Relaxed structures from a DFT study of these cases:
- the reaction O-H* + Hf(NMe2)4 → O-Hf(NMe2)3* + HNMe2 (Hf(NMe2)4 = tetrakis(dimethylamido)hafnium) at a full inhibitor layer of acetic acid (bound by AcOH + OH* → C2H3O2* + H2O; 5.6 per nm²), less one molecule per cell, on Cu2O(100) with 5.6 bridging OH per nm² (a model of copper's native oxide)
- the reaction Hf(NMe2)4 → Hf(NMe2)3* + NMe2* (Hf(NMe2)4 = tetrakis(dimethylamido)hafnium) at a full inhibitor layer of acetic acid (bound by AcOH + OH* → C2H3O2* + H2O; 5.6 per nm²), less one molecule per cell, on Cu2O(100) with 5.6 bridging OH per nm² (a model of copper's native oxide)
- the reaction [C2H3O2]* + Hf(NMe2)4 → NMe2* + [C2H3O2]Hf(NMe2)3* (Hf(NMe2)4 = tetrakis(dimethylamido)hafnium) at a full inhibitor layer of acetic acid (bound by AcOH + OH* → C2H3O2* + H2O; 5.6 per nm²), less one molecule per cell, on Cu2O(100) with 5.6 bridging OH per nm² (a model of copper's native oxide)
- tetrakis(dimethylamido)hafnium adsorbed on a full inhibitor layer of acetic acid (bound by AcOH + OH* → C2H3O2* + H2O; 5.6 per nm²), less one molecule per cell, on Cu2O(100) with 5.6 bridging OH per nm² (a model of copper's native oxide)
- the reaction [C2H3O2]* + Hf(NMe2)4 → NMe2* + [C2H3O2]Hf(NMe2)3* (Hf(NMe2)4 = tetrakis(dimethylamido)hafnium) at a full inhibitor layer of acetic acid (bound by AcOH + OH* → C2H3O2* + H2O; 5.6 per nm²) on Cu2O(100) with 5.6 bridging OH per nm² (a model of copper's native oxide)
- tetrakis(dimethylamido)hafnium adsorbed on a full inhibitor layer of acetic acid (bound by AcOH + OH* → C2H3O2* + H2O; 5.6 per nm²) on Cu2O(100) with 5.6 bridging OH per nm² (a model of copper's native oxide)
- the reaction Hf(NMe2)4 → Hf(NMe2)3* + NMe2* (Hf(NMe2)4 = tetrakis(dimethylamido)hafnium) at a full inhibitor layer of acetic acid (bound by AcOH + OH* → C2H3O2* + H2O; 5.6 per nm²) on Cu2O(100) with 5.6 bridging OH per nm² (a model of copper's native oxide)

They can include metastable forms and reference structures, such as a clean host or a free molecule. Learned potentials proposed many of the starting structures, and made any amorphous part.

A slab (C22Cu64H54HfN4O47), relaxed in r2SCAN+rVV10 with the first 56 atoms held:
192
Lattice="11.9648 0 0 0 11.9648 0 0 0 30" pbc="T T F"
H 2.984 0.804 6.008
H 8.967 0.816 6.012
H 5.975 3.802 6.002
H 11.955 3.81 6.005
H 2.991 6.791 6.003
H 8.97 6.787 6
H 5.982 9.79 6.003
H 11.963 9.783 6.015
O 5.976 2.989 6.521
O 11.957 2.994 6.521
O 2.989 5.976 6.522
O 8.971 5.975 6.521
O 5.98 8.975 6.521
O 11.962 8.967 6.53
O 2.984 11.954 6.526
O 8.966 11.963 6.525
Cu 1.565 0.014 7.71
Cu 4.402 0.014 7.711
Cu 7.549 0.019 7.712
Cu 10.384 0.017 7.71
Cu 1.411 3.013 7.706
Cu 4.558 3.011 7.706
Cu 7.394 3.013 7.707
Cu 10.54 3.014 7.707
Cu 1.57 6.001 7.707
Cu 4.406 5.999 7.709
Cu 7.552 5.999 7.706
Cu 10.388 6.001 7.708
Cu 1.416 8.988 7.714
Cu 4.563 8.997 7.707
Cu 7.397 8.995 7.708
Cu 10.542 8.988 7.713
O 5.975 0.001 8.656
O 2.984 2.989 8.651
O 8.967 2.991 8.653
O 5.98 5.982 8.652
O 11.962 5.983 8.652
O 2.992 8.972 8.655
O 8.968 8.971 8.656
O 11.957 11.963 8.655
Cu 2.983 1.487 9.713
Cu 5.978 1.505 9.71
Cu 8.969 1.488 9.714
Cu 11.959 1.503 9.708
Cu 2.985 4.491 9.708
Cu 5.98 4.481 9.716
Cu 8.97 4.493 9.71
Cu 11.96 4.482 9.714
Cu 2.989 7.469 9.715
Cu 5.978 7.486 9.708
Cu 8.969 7.469 9.718
Cu 11.961 7.485 9.71
Cu 2.986 10.476 9.71
Cu 5.977 10.463 9.717
Cu 8.969 10.476 9.71
Cu 11.958 10.46 9.715
O 6.008 3.004 10.792
O 11.869 2.991 10.784
O 2.971 5.967 10.787
O 8.895 5.972 10.788
O 0.074 8.972 10.78
O 6.065 8.977 10.79
O 3.184 11.957 10.792
O 8.744 11.962 10.79
Cu 1.592 11.944 11.717
Cu 1.433 2.878 11.798
Cu 4.459 2.947 11.776
Cu 1.422 5.904 11.796
Cu 10.405 5.946 11.827
Cu 1.602 8.91 11.811
Cu 4.576 8.85 11.835
Cu 7.577 8.962 11.831
Cu 10.541 8.999 11.832
Cu 10.289 11.935 11.779
Cu 10.401 2.89 11.901
Cu 7.487 2.973 11.882
Cu 4.452 5.91 11.891
Cu 7.422 5.894 11.898
Cu 4.538 0.231 12.049
Cu 7.41 0.259 12.061
O 11.933 0.025 12.594
O 2.958 2.622 12.792
O 11.894 5.927 12.882
O 3.093 8.799 12.864
O 9.063 9.029 12.88
O 8.924 2.692 12.995
O 5.931 5.985 12.98
O 5.96 0.747 13.148
Cu 2.893 10.703 13.387
Cu 0.227 10.48 13.602
Cu 8.794 10.834 13.613
Cu 0.099 1.443 13.743
Cu 3.059 4.242 13.657
Cu 11.867 4.291 13.721
Cu 2.807 7.198 13.679
Cu 9.203 7.398 13.716
Cu 8.858 4.331 13.823
Cu 6.51 7.557 13.805
Cu 2.996 1.241 14.048
Cu 0.163 7.444 13.964
Cu 9.178 1.295 14.203
Cu 5.833 4.663 14.27
Cu 5.832 2.168 14.421
Cu 6.397 11.434 14.362
O 2.741 5.694 14.789
O 9.062 5.882 14.838
O 0.198 2.873 14.911
O 0.376 9.097 14.87
O 3.525 10.359 15.2
O 7.217 8.428 15.289
O 9.572 10.41 15.401
H 4.983 6.659 15.595
O 5.742 3.523 15.695
O 3.144 0.525 15.755
C 1.86 5.545 15.774
O 0.816 6.184 15.805
O 9.615 0.623 15.893
O 6.595 10.499 15.904
C 0.634 9.646 16.044
C 3.415 11.281 16.044
C 8.866 5.934 16.138
C 7.001 9.325 16.145
C 11.639 2.94 16.151
O 0.652 10.866 16.151
C 9.741 11.356 16.203
H 2.648 3.669 16.401
O 10.826 3.792 16.436
H 9.879 7.797 16.354
H 8.031 2.588 16.579
H 3.594 7.102 16.599
C 4.696 7.068 16.571
H 5.005 8.123 16.601
H 0.008 0.929 16.734
O 8.02 5.231 16.686
H 6.213 1.141 16.847
C 2.281 4.6 16.839
H 10.779 6.346 16.811
C 9.802 6.834 16.866
H 1.893 8.264 17.029
C 0.251 1.93 17.083
H 1.338 1.98 17.054
H 4.273 1.862 17.24
C 0.928 8.745 17.199
H 0.198 7.946 17.286
H 3.144 5.021 17.37
H 7.666 0.366 17.469
N 7.67 2.495 17.529
H 1.467 4.415 17.534
C 3.647 10.951 17.488
C 6.984 1.201 17.616
C 7.261 8.987 17.58
H 3.61 9.875 17.64
C 10.07 11.041 17.639
Hf 6.121 4.362 17.651
N 5.235 6.294 17.658
H 8.338 8.969 17.741
H 10.389 10.006 17.734
H 6.875 7.987 17.785
H 4.64 11.309 17.766
H 9.51 6.958 17.903
H 10.849 11.7 18.013
H 9.566 1.781 18.126
H 11.849 2.09 18.094
H 0.977 9.336 18.11
H 2.914 11.458 18.113
H 6.816 9.727 18.244
C 3.992 2.145 18.251
H 2.896 2.251 18.268
H 9.181 11.195 18.253
C 8.824 2.516 18.441
H 9.275 3.504 18.443
H 6.512 1.119 18.596
N 4.639 3.356 18.674
H 4.219 1.308 18.932
C 4.754 6.901 18.889
H 4.939 7.987 18.896
H 7.753 6.611 18.959
H 3.663 6.774 19.01
H 8.48 2.274 19.443
N 7.015 4.735 19.519
H 2.97 4.027 19.78
C 7.843 5.889 19.768
H 5.246 6.468 19.758
C 4.034 3.775 19.922
H 8.912 5.628 19.877
H 4.535 4.642 20.341
H 6.485 2.969 20.524
H 4.066 2.97 20.673
C 7.024 3.902 20.697
H 7.554 6.402 20.702
H 8.049 3.651 21.019
H 6.553 4.407 21.558

A slab (C20Cu64H47HfN3O47), relaxed in r2SCAN+rVV10 with the first 56 atoms held:
182
Lattice="11.9648 0 0 0 11.9648 0 0 0 30" pbc="T T F"
H 2.984 0.804 6.008
H 8.967 0.816 6.012
H 5.975 3.802 6.002
H 11.955 3.81 6.005
H 2.991 6.791 6.003
H 8.97 6.787 6
H 5.982 9.79 6.003
H 11.963 9.783 6.015
O 5.976 2.989 6.521
O 11.957 2.994 6.521
O 2.989 5.976 6.522
O 8.971 5.975 6.521
O 5.98 8.975 6.521
O 11.962 8.967 6.53
O 2.984 11.954 6.526
O 8.966 11.963 6.525
Cu 1.565 0.014 7.71
Cu 4.402 0.014 7.711
Cu 7.549 0.019 7.712
Cu 10.384 0.017 7.71
Cu 1.411 3.013 7.706
Cu 4.558 3.011 7.706
Cu 7.394 3.013 7.707
Cu 10.54 3.014 7.707
Cu 1.57 6.001 7.707
Cu 4.406 5.999 7.709
Cu 7.552 5.999 7.706
Cu 10.388 6.001 7.708
Cu 1.416 8.988 7.714
Cu 4.563 8.997 7.707
Cu 7.397 8.995 7.708
Cu 10.542 8.988 7.713
O 5.975 0.001 8.656
O 2.984 2.989 8.651
O 8.967 2.991 8.653
O 5.98 5.982 8.652
O 11.962 5.983 8.652
O 2.992 8.972 8.655
O 8.968 8.971 8.656
O 11.957 11.963 8.655
Cu 2.983 1.487 9.713
Cu 5.978 1.505 9.71
Cu 8.969 1.488 9.714
Cu 11.959 1.503 9.708
Cu 2.985 4.491 9.708
Cu 5.98 4.481 9.716
Cu 8.97 4.493 9.71
Cu 11.96 4.482 9.714
Cu 2.989 7.469 9.715
Cu 5.978 7.486 9.708
Cu 8.969 7.469 9.718
Cu 11.961 7.485 9.71
Cu 2.986 10.476 9.71
Cu 5.977 10.463 9.717
Cu 8.969 10.476 9.71
Cu 11.958 10.46 9.715
O 6.034 2.998 10.784
O 11.961 2.989 10.783
O 2.934 5.973 10.775
O 8.952 5.978 10.784
O 0.138 8.969 10.791
O 5.938 8.975 10.804
O 3.018 11.954 10.798
O 8.811 11.963 10.793
Cu 4.514 2.905 11.799
Cu 4.419 5.936 11.844
Cu 7.445 5.956 11.839
Cu 7.47 9.02 11.814
Cu 10.555 9.061 11.77
Cu 1.484 2.88 11.859
Cu 10.475 2.933 11.862
Cu 7.526 3.011 11.864
Cu 1.452 5.917 11.859
Cu 10.442 5.965 11.85
Cu 1.603 8.946 11.922
Cu 1.534 11.911 11.886
Cu 10.289 11.95 11.881
Cu 4.4 0.127 12.006
Cu 7.394 0.161 11.967
Cu 4.508 8.927 11.95
O 3.025 2.655 12.836
O 9.024 9.195 12.753
O 11.888 11.96 12.784
O 9.001 2.84 12.939
O 11.924 5.929 12.919
O 5.92 6.001 12.871
O 5.904 0.47 13.011
O 3.057 8.888 13.047
Cu 3.161 4.343 13.581
Cu 9.12 7.584 13.604
Cu 11.837 4.285 13.75
Cu 3.017 10.756 13.67
Cu 8.643 10.846 13.702
Cu 11.911 1.497 13.834
Cu 2.855 7.238 13.817
Cu 6.349 7.521 13.842
Cu 0.067 10.431 13.772
Cu 8.959 4.463 13.869
Cu 6.244 4.558 13.977
Cu 0.181 7.432 13.977
Cu 2.713 1.306 14.09
Cu 8.994 1.375 14.103
Cu 6.279 1.932 14.119
Cu 5.781 11.047 14.188
O 9.038 6.139 14.779
O 2.948 5.7 14.88
O 11.917 2.91 15.043
O 0.215 9.01 14.972
O 6.629 3.326 15.258
O 6.834 8.233 15.476
O 2.829 10.597 15.608
O 8.808 10.575 15.629
C 2.038 5.233 15.743
O 9.311 0.771 15.838
O 0.911 5.704 15.825
O 5.713 10.151 15.777
O 2.421 0.813 15.866
O 10.027 3.721 15.912
C 11.021 3.026 16.032
C 8.791 6.282 16.056
C 6.372 9.162 16.194
C 0.288 9.412 16.241
H 1.988 3.173 16.254
H 4.816 6.155 16.343
H 9.449 8.309 16.27
C 2.588 11.6 16.322
C 9.162 11.569 16.313
H 5.006 0.629 16.512
H 3.572 3.919 16.534
O 11.9 10.536 16.548
C 2.496 4.08 16.584
O 8.013 5.539 16.647
H 6.731 0.979 16.651
H 10.619 7.05 16.7
C 9.568 7.34 16.762
H 0.598 7.417 17.011
H 11.878 1.364 17.062
H 1.977 8.485 17.055
C 5.788 0.972 17.21
C 0.894 8.443 17.206
C 11.386 2.31 17.288
Hf 6.709 3.843 17.269
C 4.711 6.247 17.427
H 2.201 4.259 17.62
H 3.641 6.132 17.67
H 4.973 7.275 17.701
C 6.627 9.103 17.672
N 5.505 2.267 17.772
H 0.127 2.937 17.84
H 9.267 7.404 17.805
C 2.546 11.429 17.811
C 9.379 11.411 17.789
H 10.489 2.171 17.885
H 7.399 9.835 17.907
H 5.883 0.19 17.985
H 6.957 8.113 17.977
N 5.53 5.284 18.118
H 2.211 10.433 18.074
H 9.457 10.362 18.06
H 10.288 11.925 18.086
H 3.451 1.959 18.169
H 0.658 8.735 18.227
H 5.727 9.395 18.213
H 3.562 11.564 18.189
H 1.907 0.214 18.272
H 9.536 4.884 18.313
H 8.542 11.879 18.315
C 4.386 2.231 18.68
N 8.108 3.389 18.744
H 4.241 3.207 19.142
C 9.198 4.265 19.141
H 4.539 1.493 19.487
H 7.114 1.71 19.526
H 10.065 3.688 19.497
C 5.501 5.5 19.548
C 7.92 2.396 19.783
H 5.863 6.506 19.815
H 8.839 1.811 19.954
H 8.907 4.926 19.975
H 4.478 5.415 19.952
H 6.126 4.77 20.066
H 7.671 2.86 20.755

A slab (C14Cu64H30O47), relaxed in r2SCAN+rVV10 with the first 56 atoms held:
155
Lattice="11.9648 0 0 0 11.9648 0 0 0 25" pbc="T T F"
H 2.984 0.804 6.008
H 8.967 0.816 6.012
H 5.975 3.802 6.002
H 11.955 3.81 6.005
H 2.991 6.791 6.003
H 8.97 6.787 6
H 5.982 9.79 6.003
H 11.963 9.783 6.015
O 5.976 2.989 6.521
O 11.957 2.994 6.521
O 2.989 5.976 6.522
O 8.971 5.975 6.521
O 5.98 8.975 6.521
O 11.962 8.967 6.53
O 2.984 11.954 6.526
O 8.966 11.963 6.525
Cu 1.565 0.014 7.71
Cu 4.402 0.014 7.711
Cu 7.549 0.019 7.712
Cu 10.384 0.017 7.71
Cu 1.411 3.013 7.706
Cu 4.558 3.011 7.706
Cu 7.394 3.013 7.707
Cu 10.54 3.014 7.707
Cu 1.57 6.001 7.707
Cu 4.406 5.999 7.708
Cu 7.552 5.999 7.706
Cu 10.388 6.001 7.708
Cu 1.416 8.988 7.714
Cu 4.563 8.997 7.707
Cu 7.397 8.995 7.708
Cu 10.542 8.988 7.713
O 5.975 0.001 8.656
O 2.984 2.989 8.651
O 8.967 2.991 8.653
O 5.98 5.982 8.652
O 11.962 5.983 8.652
O 2.992 8.972 8.655
O 8.968 8.971 8.656
O 11.957 11.963 8.655
Cu 2.983 1.487 9.713
Cu 5.978 1.505 9.71
Cu 8.969 1.488 9.714
Cu 11.959 1.503 9.708
Cu 2.985 4.491 9.708
Cu 5.98 4.481 9.716
Cu 8.97 4.493 9.71
Cu 11.96 4.482 9.714
Cu 2.989 7.469 9.715
Cu 5.978 7.486 9.708
Cu 8.969 7.469 9.718
Cu 11.961 7.485 9.71
Cu 2.986 10.476 9.71
Cu 5.977 10.463 9.717
Cu 8.969 10.476 9.71
Cu 11.958 10.46 9.715
O 0.062 2.994 10.787
O 5.959 2.993 10.785
O 2.955 5.971 10.776
O 9.002 5.972 10.786
O 5.942 8.973 10.809
O 11.923 8.973 10.804
O 3.007 11.961 10.79
O 8.959 11.961 10.787
Cu 7.478 2.905 11.816
Cu 10.526 2.923 11.831
Cu 4.453 5.977 11.826
Cu 7.493 5.959 11.83
Cu 10.414 0.001 11.909
Cu 1.52 2.875 11.893
Cu 4.489 2.878 11.879
Cu 10.478 5.945 11.878
Cu 1.492 5.975 11.873
Cu 7.441 8.908 11.867
Cu 1.461 8.956 11.866
Cu 4.447 8.966 11.887
Cu 10.405 8.95 11.857
Cu 4.456 11.927 11.927
Cu 7.509 11.913 11.912
Cu 1.517 11.957 11.86
O 9.004 2.72 12.819
O 5.967 6.01 12.842
O 0.005 0.075 12.896
O 3.008 2.664 12.947
O 0.011 5.997 12.943
O 8.919 8.901 12.931
O 2.944 8.979 12.929
O 5.995 11.962 12.941
Cu 9.024 10.743 13.607
Cu 2.946 10.814 13.623
Cu 8.971 4.331 13.705
Cu 3.019 4.305 13.768
Cu 5.968 4.423 13.775
Cu 2.995 7.394 13.821
Cu 6.056 1.565 13.907
Cu 11.938 4.44 13.891
Cu 8.951 7.325 13.852
Cu 11.776 7.548 13.892
Cu 11.61 10.545 13.886
Cu 11.959 1.536 13.987
Cu 6.059 7.405 14.046
Cu 9.047 1.326 14.058
Cu 5.453 10.788 14.236
Cu 3.041 1.347 14.252
O 3.017 5.828 14.834
O 8.965 5.776 14.896
O 6.002 3.04 14.994
O 11.494 9.035 14.956
O 11.951 3.016 15.081
O 2.085 10.695 15.379
O 8.272 10.659 15.411
H 6.794 3.197 15.541
O 6.207 8.109 15.73
O 9.012 0.761 15.827
O 5.052 10.034 15.855
O 2.976 0.688 15.986
C 8.524 5.492 16.124
C 3.196 5.878 16.162
C 8.555 11.599 16.198
C 11.543 9.191 16.287
C 2.461 11.519 16.253
C 11.683 3.262 16.376
O 8.067 4.393 16.383
C 5.608 9.02 16.366
H 2.464 3.908 16.549
H 4.216 4.029 16.459
H 11.678 7.06 16.615
O 11.461 4.394 16.748
O 3.256 6.944 16.737
H 8.724 7.563 16.699
H 11.186 1.23 16.839
C 3.316 4.537 16.82
O 11.228 10.246 16.796
H 1.177 7.98 16.921
C 0.088 7.998 17.031
C 8.704 6.569 17.145
H 0.845 1.74 17.308
C 11.763 2.057 17.259
H 9.658 6.374 17.641
C 2.286 11.152 17.695
C 8.347 11.418 17.671
H 3.362 4.653 17.899
H 7.911 6.498 17.887
C 5.532 8.876 17.857
H 2.702 10.156 17.852
H 7.943 10.434 17.886
H 1.217 11.094 17.911
H 7.679 0.231 18.042
H 11.802 8.075 18.086
H 4.715 8.185 18.075
H 6.452 8.437 18.238
H 9.311 11.534 18.168
H 11.406 2.303 18.255
H 5.335 9.835 18.331
H 2.768 11.875 18.348

A slab (C22Cu64H54HfN4O47), relaxed in r2SCAN+rVV10 with the first 56 atoms held:
192
Lattice="11.9648 0 0 0 11.9648 0 0 0 30" pbc="T T F"
H 2.984 0.804 6.008
H 8.967 0.816 6.012
H 5.975 3.802 6.002
H 11.955 3.81 6.005
H 2.991 6.791 6.003
H 8.97 6.787 6
H 5.982 9.79 6.003
H 11.963 9.783 6.015
O 5.976 2.989 6.521
O 11.957 2.994 6.521
O 2.989 5.976 6.522
O 8.971 5.975 6.521
O 5.98 8.975 6.521
O 11.962 8.967 6.53
O 2.984 11.954 6.526
O 8.966 11.963 6.525
Cu 1.565 0.014 7.71
Cu 4.402 0.014 7.711
Cu 7.549 0.019 7.712
Cu 10.384 0.017 7.71
Cu 1.411 3.013 7.706
Cu 4.558 3.011 7.706
Cu 7.394 3.013 7.707
Cu 10.54 3.014 7.707
Cu 1.57 6.001 7.707
Cu 4.406 5.999 7.709
Cu 7.552 5.999 7.706
Cu 10.388 6.001 7.708
Cu 1.416 8.988 7.714
Cu 4.563 8.997 7.707
Cu 7.397 8.995 7.708
Cu 10.542 8.988 7.713
O 5.975 0.001 8.656
O 2.984 2.989 8.651
O 8.967 2.991 8.653
O 5.98 5.982 8.652
O 11.962 5.983 8.652
O 2.992 8.972 8.655
O 8.968 8.971 8.656
O 11.957 11.963 8.655
Cu 2.983 1.487 9.713
Cu 5.978 1.505 9.71
Cu 8.969 1.488 9.714
Cu 11.959 1.503 9.708
Cu 2.985 4.491 9.708
Cu 5.98 4.481 9.716
Cu 8.97 4.493 9.71
Cu 11.96 4.482 9.714
Cu 2.989 7.469 9.715
Cu 5.978 7.486 9.708
Cu 8.969 7.469 9.718
Cu 11.961 7.485 9.71
Cu 2.986 10.476 9.71
Cu 5.977 10.463 9.717
Cu 8.969 10.476 9.71
Cu 11.958 10.46 9.715
O 3.105 0 10.786
O 0.042 2.986 10.78
O 6.064 3.001 10.795
O 3.013 5.974 10.794
O 8.861 5.975 10.796
O 0.003 8.969 10.792
O 5.908 8.972 10.778
O 8.839 11.958 10.797
Cu 1.553 2.883 11.832
Cu 4.513 3.001 11.791
Cu 7.596 3.03 11.835
Cu 10.37 5.944 11.843
Cu 1.465 5.992 11.793
Cu 7.433 8.907 11.762
Cu 10.422 8.943 11.786
Cu 4.403 8.955 11.809
Cu 1.556 11.915 11.778
Cu 10.36 11.877 11.824
Cu 10.515 2.98 11.853
Cu 1.505 8.99 11.85
Cu 4.513 0.323 11.954
Cu 7.472 0.276 12.016
Cu 4.448 5.786 11.95
Cu 7.425 5.813 11.958
O 11.957 11.815 12.741
O 11.912 5.956 12.842
O 8.902 8.919 12.806
O 3.058 2.794 12.898
O 9.057 2.915 12.948
O 2.98 9.054 12.921
O 5.996 0.848 12.989
O 5.937 5.641 13.038
Cu 3.077 10.919 13.529
Cu 8.898 10.688 13.574
Cu 0.111 1.4 13.713
Cu 0.03 4.304 13.661
Cu 8.875 7.314 13.684
Cu 2.822 7.415 13.709
Cu 9.247 1.187 13.762
Cu 2.729 4.382 13.77
Cu 11.633 10.37 13.834
Cu 5.635 7.267 13.871
Cu 11.615 7.438 13.877
Cu 2.822 1.382 14.108
Cu 8.885 4.381 14.07
Cu 5.369 11.695 14.277
Cu 6.723 1.939 14.359
Cu 5.804 4.666 14.618
O 5.539 8.88 14.75
O 2.407 5.915 14.779
O 0.184 2.86 14.873
O 8.703 6.007 15.022
O 11.343 8.907 14.97
O 2.022 10.647 15.188
O 8.397 10.721 15.459
O 9.502 0.681 15.595
O 4.886 10.73 15.744
O 2.534 0.751 15.849
H 3.476 3.444 15.752
C 5.068 9.478 15.765
O 7.529 2.581 15.919
C 11.275 2.919 15.891
O 10.358 3.723 15.865
H 8.393 2.14 15.986
H 4.728 2.238 16.023
C 1.939 6.253 15.976
H 7.155 8.055 16.072
C 2.197 11.51 16.087
C 8.931 11.64 16.134
H 4.289 6.052 16.193
C 8.226 6.259 16.211
H 8.863 8.315 16.166
O 1.95 7.424 16.313
C 11.305 9.184 16.275
C 4.332 3.182 16.402
N 5.374 4.211 16.411
H 1.741 4.181 16.551
C 8.061 7.697 16.565
H 6.154 0.685 16.704
H 11.739 0.999 16.679
H 0.293 5.181 16.744
H 10.926 7.099 16.717
O 11.338 10.337 16.651
C 1.383 5.166 16.839
C 4.824 5.469 16.947
H 3.732 8.304 16.888
C 11.581 2.015 17.037
O 7.897 5.363 16.985
C 4.699 8.792 17.034
C 11.195 8.027 17.222
H 5.636 6.084 17.329
H 5.423 8.03 17.301
H 3.927 2.996 17.407
H 0.547 2.348 17.504
C 2.039 11.129 17.53
H 7.962 7.82 17.642
H 1.887 10.058 17.626
C 8.887 11.602 17.628
H 4.696 0.579 17.691
C 5.794 0.6 17.731
H 10.756 2.053 17.744
H 0.202 7.891 17.695
H 4.14 5.281 17.781
H 4.609 9.524 17.834
Hf 7.098 3.47 17.882
H 9.995 5.11 17.933
H 1.623 5.374 17.88
H 8.291 0.481 17.991
H 10.466 8.266 17.994
H 8.455 10.667 17.976
H 1.181 11.649 17.956
H 9.899 11.711 18.014
H 2.93 11.446 18.074
H 6.117 11.583 18.108
N 6.287 1.682 18.55
N 8.998 3.464 18.783
C 10.033 4.472 18.811
H 11.038 4.02 18.85
N 6.174 4.508 19.443
H 4.339 3.495 19.57
H 7.822 5.798 19.638
H 9.958 5.11 19.71
H 6.247 6.608 19.755
C 5.997 1.377 19.939
C 9.179 2.613 19.949
H 4.227 5.241 19.873
H 8.478 1.781 19.952
H 10.197 2.188 19.98
C 4.86 4.346 20.013
C 6.802 5.682 20.005
H 4.92 1.204 20.099
H 6.511 0.455 20.257
H 6.31 2.188 20.595
H 9.045 3.172 20.891
H 4.907 4.177 21.102
H 6.844 5.636 21.106
